Relaxed surfaces of LaCaNi4Si4 (Cmmm)

Miller indices refer to the conventional cell with roughly a = 5.7 Å, b = 9.7 Å, c = 5.7 Å. A slab's termination, or an adsorbate's site, needn't be the most stable one. Unless it was free, the lattice is the bulk crystal's, which may come from another functional.

A (131) slab (4 Ca, 4 La, 16 Ni and 16 Si atoms), relaxed in r2SCAN:
40
Lattice="8.0251 0 0 2.0614 7.7859 0 0 0 24.501" pbc="T T F"
Si 3.187 3.143 8.18
Ni 1.041 3.733 8.158
La 6.022 4.571 8.288
Ni 2.129 7.656 8.276
Ca 4.982 0.685 8.453
Si 4.246 7.026 8.594
Si 7.786 2.024 8.729
Si 8.787 5.923 8.667
Ni 2.913 5.237 8.894
Ni 1.987 1.462 9.125
Ni 4.101 3.046 10.261
Ni 5.351 7.12 10.546
Si 6.301 2.508 10.672
Si 7.417 6.359 10.709
Si 4.095 5.256 10.836
Ca 1.109 3.889 10.999
La 2.114 7.637 11.08
Si 2.86 1.387 11.281
Ni 6.154 4.64 11.533
Ni 5.105 0.777 11.628
Ni 6.989 2.34 12.873
Ni 8.001 6.262 12.968
Si 1.209 1.73 13.22
La 4.016 3.265 13.421
Ca 5.021 7.014 13.502
Si 2.035 5.647 13.665
Si 5.792 0.608 13.829
Si 6.738 4.543 13.792
Ni 8.804 3.782 13.955
Ni 7.993 0.071 14.24
Ni 2.082 1.655 15.376
Ni 3.218 5.665 15.607
Si 4.307 1.092 15.772
Si 5.368 4.98 15.834
Si 1.884 3.877 15.907
Ca 7.111 2.432 16.048
Ni 4.001 3.246 16.225
La 8.133 6.332 16.213
Ni 5.089 7.169 16.343
Si 2.943 7.759 16.321

A (131) slab with H added as an adsorbate (4 Ca, 1 H, 4 La, 16 Ni and 16 Si atoms), relaxed in r2SCAN with the first 20 atoms held:
41
Lattice="8.0251 0 0 2.0614 7.7859 0 0 0 24.501" pbc="T T F"
Si 3.187 3.143 6.93
Ni 1.041 3.733 6.908
La 6.022 4.571 7.038
Ni 2.129 7.656 7.026
Ca 4.982 0.685 7.203
Si 4.246 7.026 7.344
Si 8.787 5.923 7.417
Si 7.786 2.024 7.479
Ni 2.913 5.237 7.644
Ni 1.987 1.462 7.875
Ni 4.101 3.046 9.011
Ni 5.351 7.12 9.296
Si 6.301 2.508 9.422
Si 7.417 6.359 9.459
Si 4.095 5.256 9.586
Ca 1.109 3.889 9.749
La 2.114 7.637 9.83
Si 2.86 1.387 10.031
Ni 6.154 4.64 10.283
Ni 5.105 0.777 10.378
Ni 6.999 2.343 11.613
Ni 8.016 6.246 11.723
Si 1.219 1.721 11.972
La 4.02 3.25 12.174
Ca 5.047 7.013 12.254
Si 2.058 5.641 12.393
Si 6.744 4.531 12.545
Si 5.839 0.598 12.574
Ni 8.819 3.782 12.699
Ni 0.014 0.046 12.994
Ni 2.062 1.646 14.141
Ni 3.206 5.671 14.356
Si 4.304 1.085 14.508
Si 1.895 3.864 14.65
Si 5.367 4.982 14.588
Ca 7.116 2.41 14.801
Ni 4.01 3.243 14.967
La 8.121 6.348 14.962
Ni 5.073 7.173 15.116
Si 2.919 7.761 15.095
H 7.682 0.246 16.126

A (131) slab with N added as an adsorbate (4 Ca, 4 La, 1 N, 16 Ni and 16 Si atoms), relaxed in r2SCAN with the first 20 atoms held:
41
Lattice="8.0251 0 0 2.0614 7.7859 0 0 0 24.501" pbc="T T F"
Si 3.187 3.143 6.93
Ni 1.041 3.733 6.908
La 6.022 4.571 7.038
Ni 2.129 7.656 7.026
Ca 4.982 0.685 7.203
Si 4.246 7.026 7.344
Si 8.787 5.923 7.417
Si 7.786 2.024 7.479
Ni 2.913 5.237 7.644
Ni 1.987 1.462 7.875
Ni 4.101 3.046 9.011
Ni 5.351 7.12 9.296
Si 6.301 2.508 9.422
Si 7.417 6.359 9.459
Si 4.095 5.256 9.586
Ca 1.109 3.889 9.749
La 2.114 7.637 9.83
Si 2.86 1.387 10.031
Ni 6.154 4.64 10.283
Ni 5.105 0.777 10.378
Ni 7.008 2.32 11.623
Ni 8.004 6.257 11.74
Si 1.231 1.722 11.932
La 4.033 3.275 12.154
Ca 5.042 7.005 12.24
Si 1.988 5.621 12.473
Si 5.806 0.61 12.554
Si 6.74 4.536 12.558
Ni 8.786 3.739 12.721
Ni 0.024 0.049 12.95
Ni 2.066 1.671 14.069
Ni 3.238 5.703 14.325
Si 4.269 1.125 14.422
Si 1.909 3.903 14.614
Si 5.372 5.001 14.583
Ca 7.09 2.388 14.979
Ni 4.008 3.274 14.966
Si 0.897 0.017 15.135
Ni 5.1 7.201 15.074
La 8.199 6.47 15.231
N 7.487 0.343 15.936

A (131) slab with N added as an adsorbate (4 Ca, 4 La, 1 N, 16 Ni and 16 Si atoms), relaxed in r2SCAN with the first 20 atoms held:
41
Lattice="8.0251 0 0 2.0614 7.7859 0 0 0 24.501" pbc="T T F"
Si 3.187 3.143 6.93
Ni 1.041 3.733 6.908
La 6.022 4.571 7.038
Ni 2.129 7.656 7.026
Ca 4.982 0.685 7.203
Si 4.246 7.026 7.344
Si 8.787 5.923 7.417
Si 7.786 2.024 7.479
Ni 2.913 5.237 7.644
Ni 1.987 1.462 7.875
Ni 4.101 3.046 9.011
Ni 5.351 7.12 9.296
Si 6.301 2.508 9.422
Si 7.417 6.359 9.459
Si 4.095 5.256 9.586
Ca 1.109 3.889 9.749
La 2.114 7.637 9.83
Si 2.86 1.387 10.031
Ni 6.154 4.64 10.283
Ni 5.105 0.777 10.378
Ni 7.011 2.339 11.608
Ni 8.015 6.265 11.72
Si 1.223 1.722 11.95
La 4.047 3.236 12.182
Ca 5.039 7.028 12.268
Si 2.052 5.641 12.416
Si 6.752 4.549 12.533
Si 5.831 0.611 12.559
Ni 8.812 3.786 12.679
Ni 8.021 0.064 13.013
Ni 2.076 1.701 14.089
Ni 3.268 5.721 14.329
Si 4.283 1.216 14.528
Si 1.898 3.902 14.623
Si 5.41 4.992 14.564
Ca 7.127 2.417 14.828
Ni 3.998 3.343 14.941
Si 0.983 0 15.074
La 8.189 6.346 15.09
Ni 5.17 7.127 15.226
N 4.716 0.142 15.786
